Relaxed structures: amorphous Si94Y6 oxynitride with 35% N

A learned potential made each cell by melting and quenching, and DFT then relaxed it at 0 K.

A cell of the glass, with its volume free (N22O40Si35Y2), relaxed in r2SCAN+rVV10:
99
Lattice="10.7323 0 0 0 10.7323 0 0 0 10.7323" pbc="T T T"
Si 8.668 3.301 0.019
N 9.978 0.146 0.056
O 6.566 7.374 0.127
O 8.981 4.835 0.481
O 2.943 5.223 0.486
O 5.973 1.035 0.756
Si 6.499 10.185 0.929
Si 5.182 7.598 0.955
O 10.152 8.459 1.047
O 3.074 10.211 1.112
N 8.749 2.259 1.394
Si 9.229 0.599 1.549
N 8.035 10.011 1.721
Si 9.104 5.623 1.885
O 8.315 7.023 1.891
N 5.57 9.005 1.882
Si 3.471 5.32 2.033
N 4.951 6.217 1.971
O 6.494 3.452 2.058
Si 8.901 8.525 2.096
N 3.693 3.648 2.469
O 10.578 5.972 2.474
Si 2.648 10.518 2.622
O 2.218 1.331 2.726
Si 7.952 3.067 2.664
O 1.08 3.666 2.743
O 1.367 9.525 2.76
O 8.606 4.543 3.034
N 10.006 0.538 3.091
Si 5.234 3.39 3.092
Si 2.399 2.827 3.251
N 2.426 5.961 3.334
Si 0.917 5.163 3.367
O 5.3 1.853 3.55
O 9.666 8.633 3.546
Si 5.643 6.282 3.634
Si 5.103 9.026 3.592
Si 0.051 9.849 3.624
N 3.895 10.234 3.695
O 8.009 2.134 3.96
O 7.089 6.79 4.067
N 5.5 4.661 4.19
N 4.521 7.524 4.217
Si 5.012 0.558 4.477
Si 9.281 1.261 4.492
N 6.199 9.986 4.586
Si 2.98 6.92 4.732
O 0.285 4.824 4.888
N 2.329 2.905 5.01
O 1.771 7.938 5.134
O 0.526 10.18 5.112
O 10.311 2.277 5.216
Y 8.716 5.835 5.279
O 8.664 0.124 5.472
Si 0.748 3.334 5.587
Si 6.033 4.476 5.836
Si 7.42 9.854 5.799
N 4.522 1.143 5.907
O 7.588 4.139 5.877
O 3.075 6.012 6.109
Si 1.152 9.08 6.145
Si 3.624 2.492 6.189
N 7.842 8.271 6.386
N 4.644 3.779 6.597
N 5.729 5.971 6.641
Si 6.32 7.507 7.03
O 10.572 8.624 7.001
Si 4.184 5.357 7.12
O 5.065 8.475 7.055
O 0.773 3.472 7.202
O 9.382 6.31 7.233
N 2.229 9.794 7.158
O 6.783 10.524 7.203
Si 9.237 7.867 7.536
Y 4.407 10.4 7.512
O 2.907 2.049 7.607
Si 1.539 2.545 8.308
O 6.921 7.253 8.509
O 8.633 0.825 8.611
Si 1.702 10.316 8.628
Si 7.134 0.258 8.713
N 0.756 1.052 8.677
O 3.707 5.261 8.684
O 5.9 1.335 8.931
N 9.101 8.413 9.264
O 3.236 10.418 9.411
Si 9.985 1.196 9.452
O 1.98 3.435 9.587
O 9.816 2.793 9.741
Si 7.395 8.187 9.706
Si 3.329 4.277 9.941
N 1.223 9.159 9.863
N 6.766 9.793 9.928
O 7.168 3.16 10.163
Si 5.833 2.232 10.321
O 4.53 3.194 10.305
Si 10.302 9.172 10.347
Si 2.835 9.283 10.574
O 3.857 8.005 10.728

A cell of the glass, with its volume free (N22O42Si36Y2), relaxed in r2SCAN+rVV10:
102
Lattice="11.0368 0 0 0 11.0368 0 0 0 11.0368" pbc="T T T"
O 0.38 2.251 0.155
Y 9.464 0.224 0.544
Si 6.061 4.095 0.474
O 7.535 3.4 0.588
N 2.73 7.312 0.724
Si 3.678 8.726 0.818
O 6.229 5.59 1.035
O 2.381 3.437 1.135
O 0.247 10.358 1.115
O 4.985 3.215 1.303
Si 6.923 8.666 1.379
Si 1.084 2.592 1.585
N 5.246 8.053 1.608
O 6.532 1.351 1.741
O 1.039 5.682 1.852
O 7.902 7.459 1.939
N 7.622 10.08 1.912
Si 7.519 2.589 1.99
Si 3.676 3.786 2.014
N 2.999 9.752 2.01
Si 2.457 6.413 2.066
Si 1.473 10.636 2.113
N 3.858 5.45 2.193
Si 5.345 6.355 2.187
O 1.558 1.227 2.321
O 9.002 1.91 2.299
O 0.178 3.461 2.654
O 9.609 5.709 2.747
Si 6.73 0.127 2.8
Si 0.038 5.063 2.96
O 6.948 3.562 3.128
Si 9.019 7.198 3.085
O 10.149 8.362 3.188
O 3.413 3.031 3.4
O 5.301 10.762 3.432
N 2.426 7.303 3.523
Si 2.704 8.999 3.592
N 1.296 9.965 3.734
N 6.037 6.031 3.799
Si 9.087 1.287 3.924
N 10.197 0.126 4.078
O 7.537 0.835 4.069
Si 10.704 9.589 4.112
Si 6.406 4.397 4.397
O 0.535 5.57 4.429
O 8.34 7.189 4.558
O 6.273 8.777 4.682
Si 6.745 7.245 4.809
O 9.492 2.552 4.873
Si 3.374 3.478 4.943
Si 1.939 6.31 4.869
Si 5.224 10.039 4.889
N 3.658 9.317 4.996
O 2.93 5.048 5.114
N 5.114 3.625 5.313
O 7.656 4.283 5.428
Y 0.942 0.749 5.621
O 2.494 2.39 5.733
O 10.829 9.149 5.692
Si 8.825 3.391 6.114
N 5.533 0.015 6.152
N 1.912 7.434 6.157
O 6.423 6.822 6.34
Si 3.129 8.632 6.483
O 9.893 4.452 6.705
Si 0.71 8.484 6.845
Si 5.298 3.616 6.963
O 10.56 0.625 7.109
O 8.554 2.331 7.334
O 4.424 8.181 7.338
Si 4.896 0.6 7.469
O 1.296 4.844 7.461
N 1.995 9.553 7.482
Si 5.938 7.73 7.575
O 6.576 4.36 7.665
O 10.689 7.755 7.795
N 4.861 2.221 7.917
N 4.173 4.7 7.933
Si 10.86 4.333 7.992
O 7.041 8.816 8.119
Si 9.768 1.525 8.187
Si 2.516 4.946 8.496
N 10.937 2.772 8.634
O 4.182 10.765 8.578
Si 5.705 5.194 8.781
N 6.149 6.766 9.023
Si 2.617 10.37 9.016
Si 4.136 3.216 9.146
O 10.445 5.444 9.121
O 2.512 6.391 9.215
Si 10.384 7.054 9.212
N 1.806 0.691 9.431
N 2.485 3.437 9.429
O 9.259 0.775 9.534
Si 7.369 7.931 9.485
Si 1.186 2.187 9.659
O 8.886 7.44 9.656
N 5.366 4.076 10.007
O 0.463 7.659 10.222
N 2.985 9.099 10.181
Si 2.097 7.602 10.251
O 7.023 8.774 10.781

A cell of the glass, with its volume free (N22O42Si36Y2), relaxed in r2SCAN+rVV10:
102
Lattice="10.9854 0 0 0 10.9854 0 0 0 10.9854" pbc="T T T"
O 8.606 0.81 0.099
N 5.967 2.886 0.148
Si 3.088 6.883 0.211
O 10.541 7.598 0.363
Si 7.169 4.006 0.646
O 4.692 6.73 0.623
O 1.13 0.74 0.745
Si 10.219 3.637 0.837
Si 6.269 6.305 0.826
O 6.913 10.024 0.789
N 0.052 5.099 1.179
O 4.013 9.699 1.239
N 8.597 3.204 1.29
O 1.956 7.031 1.4
O 7.066 7.575 1.383
Si 0.326 6.747 1.485
Si 8.528 1.544 1.803
N 0.246 2.826 1.948
N 6.606 5.02 1.921
Si 7.047 9.03 2.067
Si 0.566 1.228 2.222
N 9.88 0.698 2.419
O 7.157 1.141 2.423
Si 0.996 4.244 2.431
N 2.643 4.238 2.368
Y 5.441 2.438 2.452
O 8.526 9.239 2.693
O 0.315 9.606 2.783
Si 4.365 10.044 2.785
O 10.786 7.007 3.024
O 5.789 9.267 3.052
Si 9.766 10.152 3.149
N 4.354 0.654 3.275
N 1.664 0.804 3.544
O 3.063 9.287 3.523
Si 7.199 5.071 3.581
Si 1.613 10.052 3.683
Si 3.208 4.492 3.862
O 0.421 4.704 3.922
O 8.788 5.457 3.907
N 6.542 3.631 4.099
O 6.335 6.326 4.234
Si 10.348 5.943 4.251
Si 3.255 1.369 4.357
N 3.862 3.041 4.49
N 3.485 5.996 4.551
O 9.649 10.271 4.764
Si 5.05 6.123 5.191
N 1.293 9.54 5.274
Si 5.513 3.281 5.368
N 10.817 6.544 5.783
Y 2.302 7.559 5.812
Si 10.711 9.988 5.929
N 3.255 0.793 6.054
N 5.182 4.766 6.248
O 5.096 7.457 6.181
N 5.863 1.991 6.26
Si 2.091 10.618 6.566
N 0.465 0.301 6.721
O 10.144 8.874 6.935
Si 4.788 1.083 7.035
Si 10.618 7.329 7.247
O 5.273 10.538 7.294
O 10.631 2.815 7.553
Si 5.894 7.19 7.596
N 2.64 9.43 7.592
O 7.194 6.202 7.686
O 1.266 7.288 7.836
Si 4.734 4.775 7.859
Si 0.008 1.274 7.969
O 6.548 8.505 8.166
O 3.375 4.068 8.346
O 4.749 6.33 8.416
O 9.014 4.668 8.483
O 6.078 4.083 8.638
Si 5.948 9.933 8.585
O 9.663 0.744 8.748
O 4.913 1.668 8.702
O 9.878 7.173 8.739
Si 10.422 3.888 8.756
Si 1.865 8.585 8.789
Si 7.52 5.159 8.874
O 1.229 1.234 9.006
O 0.852 4.627 8.977
O 7.631 2.357 9.153
O 7.174 10.781 9.218
O 0.465 9.176 9.425
Si 6.025 2.546 9.489
Si 2.318 4.23 9.598
Si 8.989 1.789 9.771
Si 10.205 8.266 9.93
O 5.062 9.609 9.853
N 10.12 3.005 10.197
N 2.846 8.275 10.185
O 3.119 0.191 10.294
O 8.95 9.205 10.269
Si 1.95 1.283 10.438
O 2.77 5.513 10.417
O 2.375 2.873 10.506
N 7.24 5.435 10.541
Si 7.897 10.335 10.576
Si 3.699 9.715 10.659

A cell of the glass, with its volume free (N22O40Si35Y2), relaxed in r2SCAN+rVV10:
99
Lattice="10.5827 0 0 0 10.5827 0 0 0 10.5827" pbc="T T T"
N 7.082 2.287 0.049
O 5.938 6.088 0.104
Si 5.669 1.35 0.293
O 1.314 7.598 0.291
O 4.821 8.51 0.267
O 2.278 2.218 0.402
Si 8.053 0.848 0.526
N 6.591 10.501 0.747
O 0.247 5.133 1.012
N 9.342 0.886 1.533
Si 5.741 9.208 1.455
Si 6.424 6.169 1.645
Y 0.224 9.407 1.553
O 4.918 1.797 1.662
O 7.973 5.761 1.773
Si 2.303 2.495 2.035
N 6.503 7.825 2.157
O 3.18 3.891 2.33
O 5.554 5.133 2.538
N 0.724 2.983 2.576
Si 0.475 4.696 2.557
O 3.559 6.674 2.568
O 4.764 9.872 2.562
Si 10.089 1.704 2.77
Si 4.459 0.852 2.921
N 2.799 1.122 2.97
Si 3.977 5.137 3.011
Si 8.894 6.295 2.99
N 9.641 7.832 2.986
N 1.873 8.961 3.035
O 1.344 5.959 3.131
O 0.343 0.376 3.293
Si 2.254 7.354 3.342
O 9.68 4.947 3.377
Si 6.725 7.92 3.845
O 9.022 2.187 3.884
Si 1.831 10.488 3.894
O 7.105 9.465 4.141
O 5.265 1.189 4.287
O 5.355 7.383 4.442
N 7.992 6.765 4.545
N 3.894 5.076 4.748
Si 9.509 7.938 4.681
O 2.409 7.305 5.001
N 1.874 0.066 5.532
Si 8.922 2.341 5.484
Si 4.839 6.331 5.537
O 10.468 7.043 5.63
Si 7.643 10.002 5.597
Si 5.862 1.591 5.729
N 9.199 9.276 5.694
N 7.558 1.135 5.803
O 2.713 2.612 5.768
N 8.753 4.103 5.844
Si 2.867 4.195 5.837
N 1.292 4.868 5.826
O 5.689 3.151 5.974
Si 7.809 5.553 5.965
Si 1.38 6.584 6.005
N 0.024 2.367 6.166
N 6.138 5.53 6.306
Si 1.652 1.456 6.376
Si 10.465 4.048 6.409
O 4.368 7.395 6.694
N 6.697 8.975 6.689
O 5.018 0.957 6.944
Si 5.417 4.219 7.154
Si 9.92 9.404 7.278
N 3.721 4.601 7.371
N 8.32 6.405 7.405
Si 5.136 8.648 7.359
O 9.916 0.403 7.528
O 1.96 6.694 7.549
O 0.741 8.797 7.552
Si 7.609 7.925 7.752
O 10.315 4.614 7.92
N 2.383 1.275 8.141
Si 4.025 0.649 8.198
N 4.091 9.544 8.235
O 8.376 2.454 8.284
O 8.813 8.778 8.349
Si 2.879 5.656 8.429
O 6.051 3.752 8.552
Si 9.203 5.542 8.623
Si 9.459 1.336 8.742
O 6.16 7.742 8.661
Y 2.143 8.74 9.069
O 3.833 6.74 9.232
Si 7.419 3.293 9.317
O 0.149 2.051 9.427
O 4.671 1.235 9.607
O 8.227 4.673 9.585
O 1.89 5.217 9.631
O 10.045 6.528 9.569
O 8.699 0.311 9.715
Si 1.604 1.376 9.74
Si 5.178 7.259 9.919
O 1.398 10.417 10.31
Si 0.775 6.127 10.458

A cell of the glass, with its volume free (N22O40Si35Y2), relaxed in r2SCAN+rVV10:
99
Lattice="10.719 0 0 0 10.719 0 0 0 10.719" pbc="T T T"
O 7.35 3.781 0.006
Y 5.008 9.045 0.179
N 8.962 1.702 0.407
N 8.789 8.192 0.542
N 10.571 5.896 0.556
Si 10.422 7.665 0.66
O 2.444 4.835 0.984
O 2.638 7.691 0.973
O 0.624 0.999 1.078
O 5.041 3.687 1.183
Si 6.644 3.767 1.456
Si 0.94 4.987 1.631
Si 3.803 4.535 1.789
N 6.374 8.026 1.807
Si 7.855 8.841 1.862
O 4.122 9.871 1.917
Si 8.325 1.315 1.964
O 0.297 3.541 1.985
O 7.025 5.289 2.073
O 4.543 5.988 2.066
N 0.423 8.334 2.126
O 7.859 10.471 2.113
Si 0.317 1.955 2.394
Si 1.934 7.489 2.446
N 7.225 2.525 2.527
Si 6.007 6.554 2.515
O 9.586 1.516 2.973
N 1.197 5.948 3.045
O 3.219 3.7 3.08
O 8.74 8.388 3.228
Si 3.823 9.457 3.411
Si 10.338 8.745 3.585
O 1.274 1.703 3.664
Y 8.832 5.9 3.71
N 3.058 7.894 3.684
O 5.221 9.328 4.242
O 2.799 10.45 4.156
Si 6.968 2.869 4.275
O 5.333 2.991 4.305
N 6.445 6.775 4.254
O 0.144 10.103 4.264
Si 4.002 3.875 4.475
O 4.171 5.493 4.523
Si 1.407 0.391 4.62
N 7.524 4.396 4.587
O 10.572 7.539 4.651
Si 0.722 6.114 4.761
Si 6.349 8.389 4.834
Si 3.407 6.828 5.037
N 10.289 5.096 5.352
Si 6.784 5.526 5.568
N 7.349 1.824 5.654
O 2.004 6.359 5.688
O 4.545 0.752 5.864
N 7.381 8.931 5.895
O 3.501 3.562 5.978
N 1.681 0.743 6.282
O 8.076 6.225 6.319
O 4.304 7.313 6.296
Si 5.975 1.183 6.499
O 5.691 5.017 6.657
Si 3.279 0.285 6.818
O 9.94 1.627 6.751
Si 9.373 5.268 6.775
O 3.313 9.402 6.937
Si 8.467 2.271 7.012
Si 4.64 3.864 7.13
O 8.661 3.865 7.15
Si 0.689 1.595 7.446
O 5.523 2.512 7.396
Si 6.995 9.156 7.47
N 6.472 0.078 7.676
O 1.365 3.058 7.736
Si 4.11 8.208 7.712
O 5.694 8.355 8.123
O 9.981 5.868 8.206
N 3.466 0.883 8.392
O 8.261 8.701 8.427
N 3.907 3.875 8.637
N 7.993 1.92 8.679
Si 2.244 3.608 9.026
N 0.647 1.002 9.09
Si 6.781 0.749 9.214
Si 4.227 2.232 9.224
N 3.441 7.891 9.207
O 1.419 4.938 9.397
Si 10.558 5.208 9.595
Si 2.26 0.786 9.654
O 9.797 3.785 9.722
O 5.57 1.641 9.924
Si 8.392 9.261 9.94
Si 8.49 2.885 10.005
O 0.629 8.077 10.078
O 9.725 10.146 10.065
N 2.749 2.36 10.216
Si 2.221 8.385 10.207
N 6.968 10.13 10.259
O 2.437 10.045 10.405
Si 10.34 0.826 10.477
